Relaxed surfaces of Ga2MgGeN4 (Pmn21)

Miller indices refer to the conventional cell with roughly a = 6.5 Å, b = 5.5 Å, c = 5.2 Å. A slab's termination, or an adsorbate's site, needn't be the most stable one. Unless it was free, the lattice is the bulk crystal's, which may come from another functional.

A (103) slab (28 Ga, 14 Ge, 14 Mg and 56 N atoms), relaxed in r2SCAN with the first 42 atoms held:
112
Lattice="5.5067 0 0 0 20.1026 0 0 0 25.7502" pbc="T T F"
N 4.457 6.071 10.774
N 1.05 16.123 10.774
Ge 0.968 9.386 10.907
Ge 4.539 19.437 10.907
N 1.844 7.766 11.143
N 3.663 17.818 11.143
Ga 1.831 0.891 11.327
Ga 3.676 10.943 11.327
N 4.678 9.251 11.416
N 0.828 19.302 11.416
Mg 4.603 2.454 11.775
Mg 0.903 12.505 11.775
N 3.663 0.622 11.918
N 1.844 10.674 11.918
Ga 1.831 4.033 12.164
Ga 3.676 14.084 12.164
N 1.05 2.276 12.442
N 4.457 12.327 12.442
Ge 4.539 5.591 12.575
Ge 0.968 15.642 12.575
N 3.663 3.971 12.811
N 1.844 14.022 12.811
Ga 1.831 7.147 12.995
Ga 3.676 17.199 12.995
N 0.828 5.455 13.084
N 4.678 15.507 13.084
Mg 4.603 8.71 13.443
Mg 0.903 18.761 13.443
N 3.663 6.879 13.586
N 1.844 16.93 13.586
Ga 3.676 0.237 13.832
Ga 1.831 10.289 13.832
N 1.05 8.532 14.11
N 4.457 18.584 14.11
Ge 0.968 1.796 14.243
Ge 4.539 11.847 14.243
N 1.844 0.176 14.479
N 3.663 10.227 14.479
Ga 3.676 3.352 14.663
Ga 1.831 13.404 14.663
N 4.678 1.66 14.752
N 0.828 11.712 14.752
Ge 4.52 6.941 7.33
Ge 0.986 16.992 7.33
N 1.2 3.471 7.376
Ga 1.839 5.17 7.42
N 4.307 13.522 7.376
Ga 3.667 15.221 7.42
N 3.632 5.425 7.834
N 1.874 15.477 7.834
N 0.836 6.767 8.022
N 4.671 16.818 8.022
Ga 1.868 8.283 8.3
Ga 3.639 18.334 8.3
Mg 4.611 10.033 8.532
Mg 0.896 20.084 8.532
N 3.706 8.271 8.555
N 1.801 18.322 8.555
N 1.064 9.885 9.021
N 4.443 19.936 9.021
Ga 3.639 1.588 9.089
Ge 0.973 3.152 9.111
Ga 1.868 11.639 9.089
Ge 4.533 13.203 9.111
N 1.813 1.484 9.455
N 3.694 11.535 9.455
Ga 3.688 4.703 9.602
Ga 1.819 14.754 9.602
N 4.684 2.986 9.728
N 0.823 13.037 9.728
N 1.853 4.383 10.238
Mg 0.887 6.185 10.157
N 3.654 14.434 10.238
Mg 4.619 16.236 10.157
Ga 3.707 7.806 10.513
Ga 1.8 17.857 10.513
Mg 0.882 4.902 15.129
Mg 4.624 14.953 15.129
N 1.833 3.095 15.211
N 3.674 13.147 15.211
Ga 3.706 6.489 15.486
Ga 1.801 16.54 15.486
N 4.449 4.761 15.728
N 1.058 14.812 15.728
Ge 0.999 8.084 15.985
Ge 4.508 18.135 15.985
N 1.845 6.432 16.152
N 3.662 16.483 16.152
Ga 3.736 9.71 16.308
Ga 1.771 19.761 16.308
N 4.69 7.964 16.375
N 0.817 18.016 16.375
Mg 4.423 1.018 17.094
N 2.025 9.182 17.071
Mg 1.084 11.069 17.094
N 3.482 19.233 17.071
Ga 1.69 2.649 17.237
Ga 3.817 12.701 17.237
N 0.899 0.965 17.296
N 4.608 11.016 17.296
Ge 4.432 4.34 17.61
Ge 1.075 14.391 17.61
N 3.528 2.755 17.656
N 1.978 12.806 17.656
Ga 1.849 5.439 17.861
Ga 3.657 15.491 17.861
Mg 3.419 7.705 17.963
Mg 2.088 17.756 17.963
N 0.673 4.088 18.056
N 4.833 14.139 18.056
N 3.558 5.757 18.462
N 1.949 15.808 18.462

A (001) slab (8 Ga, 4 Ge, 4 Mg and 16 N atoms), relaxed in r2SCAN with the first 16 atoms held:
32
Lattice="5.5067 0 0 0 6.4747 0 0 0 22.8133" pbc="T T F"
Ge 0.968 3.237 9.749
Mg 0.903 0 9.784
Ga 3.676 1.626 9.753
Ga 3.676 4.849 9.753
N 4.678 3.237 10.276
N 1.844 1.733 10.394
N 1.844 4.742 10.394
N 4.457 0 10.474
Ge 4.539 0 12.339
Ga 1.831 1.612 12.343
Ga 1.831 4.863 12.343
Mg 4.603 3.237 12.374
N 0.828 0 12.865
N 3.663 1.505 12.984
N 3.663 4.97 12.984
N 1.05 3.237 13.064
Ge 4.514 0 6.722
Mg 4.583 3.237 7.424
Ga 1.871 1.551 7.46
Ga 1.871 4.924 7.46
N 0.831 0 7.595
N 3.701 1.49 7.729
N 3.701 4.985 7.729
N 1.051 3.237 7.775
Ga 3.671 1.648 15.05
Ge 0.966 3.237 14.982
Ga 3.671 4.827 15.05
Mg 0.924 0 15.213
N 4.674 3.237 15.301
N 4.461 0 15.433
N 1.843 1.735 15.441
N 1.843 4.74 15.441

A (011) slab (12 Ga, 6 Ge, 6 Mg and 24 N atoms), relaxed in r2SCAN with the first 18 atoms held:
48
Lattice="6.4747 0 0 0 7.5594 0 0 0 25.6568" pbc="T T F"
Mg 0 6.92 10.933
Ge 3.237 6.849 10.952
N 1.505 3.554 11.381
N 4.97 3.554 11.381
Ge 0 2.474 11.511
Mg 3.237 2.451 11.581
N 1.733 6.653 12.022
N 4.742 6.653 12.022
Ga 1.626 4.879 12.81
Ga 4.849 4.879 12.81
N 0 1.526 13.126
Ga 1.612 0.438 13.432
Ga 4.863 0.438 13.432
N 3.237 1.501 13.422
N 3.237 4.507 13.877
N 0 4.804 13.87
Ge 3.237 2.837 14.724
Mg 0 2.908 14.705
Mg 0 2.073 7.152
N 1.447 0.199 7.557
N 5.028 0.199 7.557
Mg 3.237 6.863 7.912
Ge 0 6.816 8.009
N 1.463 3.098 8.217
N 5.012 3.098 8.217
Ga 1.651 1.444 9.114
Ga 4.823 1.444 9.114
N 0 5.585 9.335
Ga 1.604 4.43 9.557
Ga 4.87 4.43 9.557
N 3.237 5.549 9.558
N 3.237 0.962 10.105
N 0 1.213 10.152
N 1.486 7.117 15.154
N 4.989 7.117 15.154
Ge 0 6.052 15.272
Mg 3.237 6.135 15.471
N 1.74 2.639 15.784
N 4.735 2.639 15.784
Ga 1.572 0.867 16.668
Ga 4.903 0.867 16.668
N 0 5.048 16.898
Ga 1.609 4.079 16.984
Ga 4.866 4.079 16.984
N 3.237 4.967 17.337
N 3.237 0.299 17.443
N 0 1.256 17.609
Ge 3.237 6.505 18.64

A (310) slab (24 Ga, 12 Ge, 12 Mg and 48 N atoms), relaxed in r2SCAN with the first 36 atoms held:
96
Lattice="5.1788 0 0 0 17.7436 0 0 0 26.5467" pbc="T T F"
Ga 2.586 8.606 11.179
N 0.637 8.574 11.296
N 3.108 13.388 11.322
Mg 0.027 13.458 11.349
N 0.519 5.537 11.722
Mg 2.616 5.467 11.694
N 3.227 10.351 11.747
Ga 5.175 10.319 11.865
N 0.637 2.349 12.088
Ga 2.586 2.293 12.196
Ge 5.171 7.21 12.377
N 3.307 7.286 12.407
N 0.717 16.766 12.646
Ge 2.582 16.842 12.676
Ga 5.175 4.015 12.857
N 3.227 3.959 12.965
Ga 2.586 13.733 13.188
N 3.108 0.771 13.331
N 0.637 13.701 13.306
Mg 0.027 0.841 13.359
Mg 2.616 10.594 13.704
N 0.519 10.664 13.731
N 3.227 15.478 13.757
Ga 5.175 15.446 13.874
N 0.637 7.476 14.098
Ga 2.586 7.42 14.206
Ge 5.171 12.337 14.387
N 3.307 12.413 14.417
N 0.717 4.15 14.655
Ge 2.582 4.226 14.685
Ga 5.175 9.142 14.866
N 3.227 9.086 14.974
Ga 2.586 1.117 15.198
N 0.637 1.085 15.315
N 3.108 5.898 15.341
Mg 0.027 5.968 15.368
N 0.681 16.078 7.307
Ga 2.513 16.242 7.474
N 3.244 0.156 7.731
N 0.565 13.029 7.735
Mg 2.561 12.958 7.735
Ga 5.015 17.592 8
N 0.637 9.859 8.053
Ge 0.033 14.639 8.313
Ga 2.389 9.841 8.414
N 3.325 14.745 8.361
N 0.693 6.531 8.685
Ga 0.04 11.511 8.742
Ge 2.399 6.65 8.923
N 3.257 11.443 8.936
Mg 0.009 8.375 9.202
N 0.643 3.437 9.291
N 3.145 8.256 9.282
Ga 2.466 3.513 9.425
Mg 2.607 0.378 9.642
N 0.53 0.42 9.73
N 3.257 5.212 9.653
Ga 0.017 5.169 9.788
N 0.632 14.982 10.09
Ga 2.576 14.904 10.19
Ge 0.009 2.076 10.348
N 3.325 2.174 10.397
N 0.713 11.644 10.664
Ge 2.563 11.728 10.674
N 3.221 16.596 10.948
Ga 5.171 16.61 10.863
Mg 2.625 15.716 15.695
N 0.527 15.783 15.733
Ga 5.146 2.803 15.819
N 3.212 2.869 15.784
N 0.65 12.596 16.105
Ga 2.597 12.491 16.242
Ge 5.157 17.435 16.389
N 3.299 17.529 16.411
N 0.743 9.312 16.708
Ge 2.632 9.424 16.741
Ga 0.011 14.244 16.89
N 3.251 14.169 16.977
Ga 2.609 6.282 17.27
N 3.15 11.041 17.329
Mg 5.157 11.139 17.344
N 0.67 6.218 17.393
Ga 5.056 7.925 17.602
N 0.54 3.168 17.746
N 3.24 8.004 17.763
Mg 2.582 3.079 17.864
Ge 4.984 4.781 18.112
N 0.649 17.72 18.142
Ga 2.608 17.713 18.323
N 3.281 4.911 18.374
Ge 2.449 14.765 18.503
Ga 4.97 1.601 18.629
N 0.725 14.421 18.645
N 3.22 1.594 19.023
Mg 5.131 16.143 19.328
N 3.134 16.156 19.354
